Relaxed surfaces of NaNbTe2 (R3m)

Miller indices refer to the conventional cell with roughly a = 3.8 Å, c = 24.1 Å. A slab's termination, or an adsorbate's site, needn't be the most stable one. Unless it was free, the lattice is the bulk crystal's, which may come from another functional.

A (0001) slab (4 Na, 4 Nb and 8 Te atoms), relaxed in r2SCAN+rVV10 with the first 6 atoms held:
16
Lattice="3.7975 0 0 0 6.5774 0 0 0 30.8803" pbc="T T F"
Te 1.899 1.096 13.208
Te 0 4.385 13.208
Na 0 2.192 15.44
Na 1.899 5.481 15.44
Te 0 0 17.71
Te 1.899 3.289 17.71
Na 0 0.007 7.698
Te 1.899 1.114 9.705
Te 0 4.366 9.674
Nb 0 2.203 11.442
Nb 1.899 5.471 11.438
Nb 1.899 1.114 19.484
Nb 0 4.367 19.481
Te 1.899 3.317 21.249
Te 0 6.552 21.211
Na 1.899 1.088 23.214

A (11-20) slab (7 Na, 7 Nb and 14 Te atoms), relaxed in r2SCAN+rVV10:
28
Lattice="6.5774 0 0 2.1925 8.0302 0 0 0 26.2124" pbc="T T F"
Na 6.645 3.909 7.089
Te 2.305 1.764 7.226
Te 4.558 6.186 7.291
Nb 3.075 7.99 8.83
Na 3.268 4.016 9.019
Nb 3.509 0.006 9.176
Te 5.483 1.895 9.269
Te 7.639 6.11 9.341
Te 2.028 1.675 11.084
Te 4.198 6.394 11.11
Na 6.395 4.026 11.161
Nb 6.221 0.031 11.354
Nb 3.131 0.035 13.106
Te 5.206 1.941 13.106
Na 3.047 4.069 13.106
Te 7.393 6.165 13.106
Nb 6.221 0.031 14.858
Te 2.028 1.675 15.129
Na 6.395 4.026 15.052
Te 4.198 6.394 15.102
Te 5.483 1.895 16.943
Te 7.639 6.11 16.872
Nb 3.509 0.006 17.036
Na 3.268 4.016 17.193
Nb 3.075 7.99 17.383
Te 4.558 6.186 18.921
Te 2.305 1.764 18.987
Na 6.645 3.909 19.124

A (0001) slab (2 Na, 2 Nb and 4 Te atoms), relaxed in r2SCAN+rVV10 with the first 3 atoms held:
8
Lattice="3.7975 0 0 -1.8987 3.2887 0 0 0 28.6109" pbc="T T F"
Na 1.899 1.096 13.171
Te 0 2.192 15.44
Nb 0 0 17.208
Te 0 0 7.423
Nb 1.899 1.096 9.184
Te 0 0 10.955
Te 0 2.192 18.969
Na 0 0 21.235

A (01-12) slab (5 Na, 5 Nb and 10 Te atoms), relaxed in r2SCAN+rVV10 with the first 6 atoms held:
20
Lattice="3.7975 0 0 0 8.3241 0 0 0 29.0316" pbc="T T F"
Te 0 0.547 12.104
Nb 0 6.595 13.755
Te 1.899 4.601 14.347
Na 0 2.123 14.807
Te 1.899 8.005 15.276
Nb 1.899 5.729 16.928
Te 1.899 7.017 8.058
Na 0 4.655 8.244
Te 1.899 2.345 8.483
Nb 0 0.38 9.209
Nb 1.899 7.206 10.895
Te 0 5.198 11.306
Na 1.899 2.863 11.458
Te 0 3.731 17.505
Na 1.899 1.25 18.112
Te 0 7.119 18.471
Nb 0 4.838 20.093
Te 1.899 2.814 20.738
Na 0 0.359 21.407
Te 1.899 6.197 21.673

A (10-14) slab (5 Na, 5 Nb and 10 Te atoms), relaxed in r2SCAN+rVV10 with the first 7 atoms held:
20
Lattice="3.7975 0 0 0 9.1494 0 0 0 28.1749" pbc="T T F"
Te 0 0.553 12.106
Nb 0 3.156 13.183
Te 1.899 5.226 13.301
Na 1.899 8.236 14.156
Te 1.899 2.129 14.992
Nb 1.899 4.732 16.069
Te 0 6.802 16.188
Te 1.899 1.599 7.702
Na 1.899 4.534 8.047
Te 1.899 7.267 9.056
Nb 0 0.189 9.181
Te 0 3.934 10.444
Nb 1.899 1.912 10.549
Na 0 6.721 11.396
Na 0 0.634 17.147
Te 0 3.721 17.889
Nb 0 6.319 18.966
Te 1.899 8.448 19.212
Na 1.899 2.297 20.103
Te 1.899 5.277 20.763

A (11-20) slab (21 Na, 21 Nb and 42 Te atoms), relaxed in r2SCAN+rVV10:
84
Lattice="8.3241 0 0 3.1268 19.0355 0 0 0 26.2124" pbc="T T F"
Te 5.514 17.972 6.127
Na 2.736 1.996 6.312
Te 2.777 10.437 6.629
Na 9.461 13.055 6.699
Na 2.093 7.391 7.047
Te 9.009 4.46 7.1
Te 5.489 3.483 7.178
Te 6.809 11.037 7.347
Te 10.266 16.074 7.398
Nb 3.646 18.078 7.996
Na 7.295 16.962 8.345
Nb 4.4 11.591 8.437
Nb 6.861 5.399 8.69
Na 3.113 4.343 8.941
Nb 7.559 2.784 9.033
Te 5.818 14.116 9.033
Te 6.428 0.259 9.062
Te 4.654 7.166 9.095
Na 9.377 10.626 9.138
Te 1.581 1.351 9.221
Te 8.121 7.89 9.155
Nb 5.959 9.679 9.575
Nb 3.686 15.914 9.624
Te 2.552 13.315 9.708
Na 4.034 1.029 10.883
Te 5.582 3.872 10.873
Te 8.781 4.721 10.874
Na 8.242 14.156 10.899
Na 2.153 7.438 11.02
Te 3.673 10.224 11.056
Nb 3.141 18.932 11.138
Nb 6.578 6.602 11.232
Te 5.476 17.34 11.22
Te 7.251 11.264 11.374
Nb 4.822 12.754 11.382
Te 10.157 16.493 11.532
Na 2.91 4.32 12.737
Te 6.263 0.694 12.888
Te 1.465 1.606 12.882
Nb 7.468 3.255 12.914
Te 4.513 7.038 13.019
Nb 5.73 9.603 13.042
Te 8.077 7.971 13.091
Na 9.567 10.71 13.06
Nb 4.022 15.939 13.209
Te 2.872 13.373 13.29
Te 6.304 14.282 13.253
Na 7.788 17.043 13.422
Te 5.284 3.815 14.58
Nb 8.255 0.227 14.741
Te 8.895 4.766 14.836
Nb 6.566 6.301 14.8
Te 3.567 10.15 14.771
Na 3.676 1.207 15.014
Te 7.168 11.049 15.124
Nb 4.907 12.646 15.086
Na 2.201 7.398 15.188
Te 10.458 16.526 15.228
Te 5.307 17.471 15.216
Na 8.982 13.738 15.31
Nb 7.199 3.259 16.444
Nb 5.473 9.326 16.525
Te 6.181 0.605 16.691
Te 7.93 7.934 16.797
Te 1.245 1.732 16.896
Te 4.708 6.642 16.902
Te 6.529 14.14 16.991
Nb 4.175 15.593 17.134
Na 9.63 10.562 17.232
Na 7.919 16.936 17.246
Te 3.176 13.001 17.294
Nb 3.319 18.181 17.332
Na 2.637 4.442 17.506
Nb 7.197 5.462 17.938
Nb 5.73 11.57 17.943
Te 5.537 3.526 18.726
Te 3.985 9.712 18.82
Na 3.692 1.009 18.861
Te 10.378 16.301 18.948
Te 5.468 17.343 18.973
Na 8.729 13.874 19.388
Te 7.778 11.096 19.647
Te 9.163 5.378 19.719
Na 9.187 8.371 19.906
